Relaxed surfaces of ZnFe2Se4O16 (P-1)

Miller indices refer to the conventional cell with roughly a = 8.6 Å, b = 8.6 Å, c = 17.4 Å, alpha = 79.9°, beta = 96.0°, gamma = 120.0°. A slab's termination, or an adsorbate's site, needn't be the most stable one. Unless it was free, the lattice is the bulk crystal's, which may come from another functional.

A (001) slab with H2O added as an adsorbate (6 Fe, 2 H, 49 O, 12 Se and 3 Zn atoms, net moment 10 μB), relaxed in r2SCAN+U with the first 22 atoms held:
72
Lattice="8.5946 0 0 4.2949 7.4491 0 0 0 29.4658" pbc="T T F"
O 4.623 1.971 6.105
O 8.422 6.094 6.054
O 11.572 7.382 6.092
Zn 5.346 0.164 6.336
Se 7.939 0.086 7.605
O 0.66 1.073 7.586
Se 4.157 2.498 7.607
O 2.642 3.138 7.573
O 8.453 3.823 7.57
Se 8.244 5.454 7.575
O 5.268 3.574 8.143
O 6.776 5.889 8.152
O 4.001 6.037 8.157
O 6.708 0.788 8.448
O 9.475 6.216 8.373
O 4.156 1.102 8.481
Fe 9.649 2.683 8.774
Fe 5.348 5.168 9.408
Fe 5.348 0.205 9.873
O 2.288 1.814 10.036
O 8.249 2.064 10.007
O 9.8 4.241 9.961
O 6.74 4.275 10.496
O 3.87 4.41 10.48
O 5.426 6.84 10.463
Se 2.233 0.493 11.016
O 5.798 1.796 10.965
Se 7.152 2.759 11.018
Se 10.946 4.814 10.996
O 10.797 6.47 10.952
O 8.036 7.246 10.958
O 1.822 0.948 12.513
O 7.771 2.859 12.509
O 10.709 4.211 12.474
Zn 9.638 2.655 13.487
O 2.948 2.525 14.422
O 8.494 1.107 14.482
O 8.94 4.367 14.496
Se 3.581 2.592 15.907
Se 8.386 0.47 15.965
O 4.945 3.531 15.982
Se 8.551 4.828 15.997
O 7.041 5.521 16.048
O 4.267 6.269 15.987
O 4.008 1.048 16.36
O 9.655 5.946 16.532
O 6.922 0.845 16.646
O 0.994 1.078 16.911
O 2.496 3.226 16.959
O 8.509 3.518 16.982
Fe 5.433 5.099 17.122
Fe 5.28 0.2 17.531
Fe 9.706 2.553 18.207
O 6.605 4.153 18.452
O 4.045 4.422 18.49
O 5.497 6.555 18.529
O 8.2 6.82 18.718
O 5.444 1.698 18.852
O 11.084 6.641 19.021
O 8.056 2.054 19.302
H 11.804 7.264 19.25
O 2.25 1.401 19.398
Se 6.565 2.8 19.371
O 10.153 4.188 19.447
Se 6.745 7.204 19.396
Se 2.972 5.003 19.553
O 6.207 3.242 20.901
O 6.67 6.591 20.903
O 3.613 5.193 21.025
Zn 5.678 5.015 21.709
O 5.6 5.236 23.487
H 5.323 4.449 23.962

A (001) slab with H2O added as an adsorbate (6 Fe, 2 H, 49 O, 12 Se and 3 Zn atoms, net moment 10 μB), relaxed in r2SCAN+U with the first 22 atoms held:
72
Lattice="8.5946 0 0 4.2949 7.4491 0 0 0 29.4658" pbc="T T F"
O 4.623 1.971 6.105
O 8.422 6.094 6.054
O 11.572 7.382 6.092
Zn 5.346 0.164 6.336
Se 7.939 0.086 7.605
O 0.66 1.073 7.586
Se 4.157 2.498 7.607
O 2.642 3.138 7.573
O 8.453 3.823 7.57
Se 8.244 5.454 7.575
O 5.268 3.574 8.143
O 6.776 5.889 8.152
O 4.001 6.037 8.157
O 6.708 0.788 8.448
O 9.475 6.216 8.373
O 4.156 1.102 8.481
Fe 9.649 2.683 8.774
Fe 5.348 5.168 9.408
Fe 5.348 0.205 9.873
O 2.288 1.814 10.036
O 8.249 2.064 10.007
O 9.8 4.241 9.961
O 6.739 4.273 10.491
O 3.871 4.409 10.485
O 5.426 6.84 10.467
Se 2.235 0.492 11.017
O 5.796 1.796 10.962
Se 7.15 2.758 11.016
Se 10.946 4.811 10.998
O 10.795 6.466 10.955
O 8.038 7.242 10.955
O 1.834 0.955 12.513
O 7.768 2.862 12.505
O 10.708 4.21 12.479
Zn 9.639 2.675 13.487
O 8.53 1.148 14.467
O 2.923 2.502 14.471
O 8.87 4.407 14.475
Se 8.319 0.56 15.958
Se 3.532 2.614 15.965
O 4.891 3.569 16.021
Se 8.449 4.885 15.96
O 6.938 5.576 16.003
O 4.177 6.356 16.012
O 6.806 0.959 16.497
O 3.93 1.103 16.512
O 9.547 5.994 16.513
O 0.88 1.172 16.956
O 2.429 3.325 16.957
O 8.383 3.582 16.963
Fe 5.337 5.171 17.101
Fe 5.334 0.204 17.58
Fe 9.63 2.692 18.191
O 6.524 4.296 18.522
O 3.979 4.587 18.523
O 5.51 6.653 18.493
O 5.415 1.815 18.828
O 10.98 6.787 18.847
O 8.209 6.926 18.858
O 2.217 1.538 19.39
O 8.043 2.247 19.4
Se 6.527 2.89 19.364
O 10.038 4.293 19.397
Se 11.356 5.281 19.373
Se 6.709 7.352 19.361
O 6.083 3.354 20.896
O 3.378 5.422 20.911
O 6.499 6.738 20.89
Zn 5.303 5.168 20.988
O 5.83 5.109 23.033
H 6.338 4.291 23.099
H 6.474 5.824 23.121

A (001) slab (6 Fe, 48 O, 12 Se and 3 Zn atoms, net moment 10 μB), relaxed in r2SCAN+U with the first 22 atoms held:
69
Lattice="8.5946 0 0 4.2949 7.4491 0 0 0 29.4658" pbc="T T F"
O 4.623 1.971 6.105
O 8.422 6.094 6.054
O 11.572 7.382 6.092
Zn 5.346 0.164 6.336
Se 7.939 0.086 7.605
O 0.66 1.073 7.586
Se 4.157 2.498 7.607
O 2.642 3.138 7.573
O 8.453 3.823 7.57
Se 8.244 5.454 7.575
O 5.268 3.574 8.143
O 6.776 5.889 8.152
O 4.001 6.037 8.157
O 6.708 0.788 8.448
O 9.475 6.216 8.373
O 4.156 1.102 8.481
Fe 9.649 2.683 8.774
Fe 5.348 5.168 9.408
Fe 5.348 0.205 9.873
O 2.288 1.814 10.036
O 8.249 2.064 10.007
O 9.8 4.241 9.961
O 6.738 4.271 10.493
O 3.871 4.409 10.486
O 5.426 6.84 10.469
Se 2.236 0.493 11.017
O 5.796 1.795 10.963
Se 7.15 2.757 11.017
Se 10.945 4.812 10.998
O 10.797 6.467 10.952
O 8.038 7.241 10.954
O 1.84 0.956 12.514
O 7.769 2.856 12.506
O 10.703 4.215 12.479
Zn 9.64 2.674 13.489
O 8.553 1.14 14.474
O 2.922 2.522 14.473
O 8.854 4.385 14.484
Se 8.333 0.557 15.965
Se 3.537 2.616 15.965
O 4.895 3.573 16.024
Se 8.453 4.876 15.97
O 6.944 5.573 16.021
O 4.185 6.351 16.021
O 6.819 0.96 16.495
O 3.943 1.102 16.491
O 9.558 5.989 16.496
O 0.894 1.16 16.97
O 2.439 3.317 16.972
O 8.387 3.583 16.987
Fe 5.341 5.167 17.106
Fe 5.341 0.201 17.571
Fe 9.639 2.683 18.205
O 3.985 4.587 18.539
O 5.511 6.635 18.536
O 6.516 4.292 18.561
O 5.423 1.803 18.819
O 10.977 6.781 18.828
O 8.211 6.923 18.823
O 2.238 1.538 19.4
O 8.05 2.219 19.399
Se 6.537 2.861 19.384
O 10.032 4.291 19.4
Se 11.343 5.284 19.38
Se 6.733 7.355 19.378
Zn 5.345 5.158 20.638
O 6.07 3.351 20.899
O 3.417 5.435 20.891
O 6.534 6.699 20.889

A (001) slab with NH3 added as an adsorbate (6 Fe, 3 H, 1 N, 48 O, 12 Se and 3 Zn atoms, net moment 10 μB), relaxed in r2SCAN+U with the first 22 atoms held:
73
Lattice="8.5946 0 0 4.2949 7.4491 0 0 0 29.4658" pbc="T T F"
O 4.623 1.971 6.105
O 8.422 6.094 6.054
O 11.572 7.382 6.092
Zn 5.346 0.164 6.336
Se 7.939 0.086 7.605
O 0.66 1.073 7.586
Se 4.157 2.498 7.607
O 2.642 3.138 7.573
O 8.453 3.823 7.57
Se 8.244 5.454 7.575
O 5.268 3.574 8.143
O 6.776 5.889 8.152
O 4.001 6.037 8.157
O 6.708 0.788 8.448
O 9.475 6.216 8.373
O 4.156 1.102 8.481
Fe 9.649 2.683 8.774
Fe 5.348 5.168 9.408
Fe 5.348 0.205 9.873
O 2.288 1.814 10.036
O 8.249 2.064 10.007
O 9.8 4.241 9.961
O 6.74 4.277 10.489
O 3.869 4.412 10.488
O 5.427 6.839 10.464
Se 2.234 0.493 11.017
O 5.796 1.799 10.961
Se 7.15 2.762 11.014
Se 10.943 4.813 11
O 10.793 6.468 10.958
O 8.037 7.245 10.955
O 1.826 0.956 12.51
O 7.765 2.868 12.505
O 10.707 4.21 12.481
Zn 9.635 2.679 13.486
O 8.514 1.159 14.46
O 2.914 2.503 14.47
O 8.865 4.407 14.482
Se 8.308 0.564 15.949
Se 3.522 2.622 15.963
O 4.88 3.579 16.019
Se 8.438 4.89 15.964
O 6.925 5.577 16.003
O 4.169 6.359 16.001
O 6.796 0.963 16.491
O 3.919 1.112 16.517
O 9.531 6.006 16.512
O 0.871 1.18 16.943
O 2.409 3.335 16.947
O 8.362 3.598 16.981
Fe 5.327 5.181 17.104
Fe 5.325 0.218 17.584
Fe 9.617 2.693 18.188
O 3.95 4.594 18.5
O 5.5 6.664 18.489
O 6.504 4.311 18.551
O 5.4 1.829 18.834
O 10.968 6.802 18.843
O 8.196 6.94 18.862
O 2.199 1.545 19.399
O 8.028 2.245 19.398
Se 6.516 2.898 19.378
O 10.018 4.303 19.387
Se 11.337 5.29 19.357
Se 6.696 7.358 19.365
O 6.088 3.348 20.921
O 3.366 5.419 20.893
O 6.489 6.747 20.898
Zn 5.318 5.165 21.031
N 5.32 5.177 23.106
H 5.759 4.331 23.449
H 5.841 5.977 23.443
H 4.374 5.227 23.466

A (001) slab with NH3 added as an adsorbate (6 Fe, 3 H, 1 N, 48 O, 12 Se and 3 Zn atoms, net moment 10 μB), relaxed in r2SCAN+U with the first 22 atoms held:
73
Lattice="8.5946 0 0 4.2949 7.4491 0 0 0 29.4658" pbc="T T F"
O 4.623 1.971 6.105
O 8.422 6.094 6.054
O 11.572 7.382 6.092
Zn 5.346 0.164 6.336
Se 7.939 0.086 7.605
O 0.66 1.073 7.586
Se 4.157 2.498 7.607
O 2.642 3.138 7.573
O 8.453 3.823 7.57
Se 8.244 5.454 7.575
O 5.268 3.574 8.143
O 6.776 5.889 8.152
O 4.001 6.037 8.157
O 6.708 0.788 8.448
O 9.475 6.216 8.373
O 4.156 1.102 8.481
Fe 9.649 2.683 8.774
Fe 5.348 5.168 9.408
Fe 5.348 0.205 9.873
O 2.288 1.814 10.036
O 8.249 2.064 10.007
O 9.8 4.241 9.961
O 6.739 4.267 10.517
O 3.873 4.403 10.472
O 5.426 6.837 10.456
O 10.81 6.473 10.935
Se 2.228 0.493 11.018
O 5.798 1.789 10.968
Se 7.153 2.749 11.027
Se 10.952 4.818 10.986
O 8.035 7.25 10.964
O 1.794 0.948 12.506
O 7.77 2.816 12.524
O 10.716 4.232 12.469
Zn 9.646 2.708 13.483
O 2.918 2.528 14.389
O 8.961 4.426 14.477
O 8.777 1.236 14.72
Se 3.542 2.488 15.874
O 4.907 3.454 15.919
O 6.959 5.472 15.947
O 4.248 6.303 15.944
Se 8.481 4.796 15.976
Se 8.37 0.503 16.095
O 4.017 0.96 16.249
O 6.804 0.841 16.463
O 9.531 5.886 16.643
O 8.433 3.416 16.882
Fe 5.311 5.016 16.925
O 2.509 3.107 16.986
O 0.787 0.862 17.365
Fe 5.269 0.188 17.599
Fe 9.644 2.617 18.256
O 6.503 4.378 18.371
O 3.973 4.866 18.42
O 5.359 1.935 18.67
O 8.004 7.101 18.699
O 10.87 6.902 18.95
O 9.974 4.378 19.203
Se 6.458 2.996 19.275
Se 11.285 5.36 19.326
O 7.965 2.356 19.404
O 2.283 1.8 19.562
O 5.648 6.777 19.84
Se 2.735 0.239 19.903
O 5.967 3.469 20.779
O 3.239 5.319 20.883
Zn 5.2 5.269 20.979
O 3.426 0.156 21.361
H 6.71 6.476 22.515
N 6.002 5.771 22.768
H 6.47 4.987 23.207
H 5.363 6.179 23.439

A (001) slab (6 Fe, 48 O, 12 Se and 3 Zn atoms, net moment 10 μB), relaxed in r2SCAN+U with the first 22 atoms held:
69
Lattice="8.5946 0 0 4.2949 7.4491 0 0 0 29.4658" pbc="T T F"
O 4.623 1.971 6.105
O 8.422 6.094 6.054
O 11.572 7.382 6.092
Zn 5.346 0.164 6.336
Se 7.939 0.086 7.605
O 0.66 1.073 7.586
Se 4.157 2.498 7.607
O 2.642 3.138 7.573
O 8.453 3.823 7.57
Se 8.244 5.454 7.575
O 5.268 3.574 8.143
O 6.776 5.889 8.152
O 4.001 6.037 8.157
O 6.708 0.788 8.448
O 9.475 6.216 8.373
O 4.156 1.102 8.481
Fe 9.649 2.683 8.774
Fe 5.348 5.168 9.408
Fe 5.348 0.205 9.873
O 2.288 1.814 10.036
O 8.249 2.064 10.007
O 9.8 4.241 9.961
O 6.739 4.266 10.521
O 3.873 4.404 10.471
O 5.427 6.837 10.459
O 10.813 6.475 10.931
Se 2.229 0.493 11.018
O 5.797 1.79 10.967
Se 7.153 2.747 11.028
Se 10.952 4.82 10.984
O 8.035 7.249 10.964
O 1.802 0.95 12.509
O 7.77 2.807 12.526
O 10.712 4.237 12.467
Zn 9.647 2.698 13.482
O 2.917 2.581 14.391
O 8.967 4.395 14.484
O 8.826 1.233 14.758
Se 3.562 2.494 15.864
O 4.935 3.449 15.91
O 4.273 6.288 15.941
Se 8.501 4.766 15.987
O 6.981 5.447 15.951
Se 8.39 0.488 16.118
O 4.04 0.955 16.178
O 6.822 0.812 16.468
O 9.547 5.874 16.629
O 8.46 3.4 16.912
Fe 5.335 5.007 16.91
O 2.574 3.106 17.023
O 0.802 0.827 17.403
Fe 5.224 0.169 17.581
Fe 9.698 2.582 18.285
O 6.5 4.394 18.413
O 4.047 5.017 18.512
O 5.368 1.949 18.592
O 7.898 7.141 18.61
O 10.797 6.939 18.973
O 9.985 4.396 19.172
Se 6.479 2.955 19.262
O 7.978 2.317 19.392
Se 11.25 5.414 19.365
O 2.333 1.861 19.591
Se 2.942 0.359 19.999
O 5.855 6.946 20.336
Zn 5.213 5.205 20.506
O 5.949 3.442 20.752
O 3.259 5.371 20.894
O 3.972 0.441 21.208
